Relaxed crystal structures

Cd5TeSe4 (I-4m2), relaxed in r2SCAN+rVV10:
{"group": "I-4m2", "cell": {"a": 4.383, "c": 30.775}, "sites": [["Cd", "2a", 0, 0, 0], ["Cd", "4e", 0, 0, 0.1938], ["Cd", "4e", 0, 0, 0.4033], ["Te", "2c", 0, 0.5, 0.25], ["Se", "4f", 0, 0.5, 0.0484], ["Se", "4f", 0, 0.5, 0.6451]]}
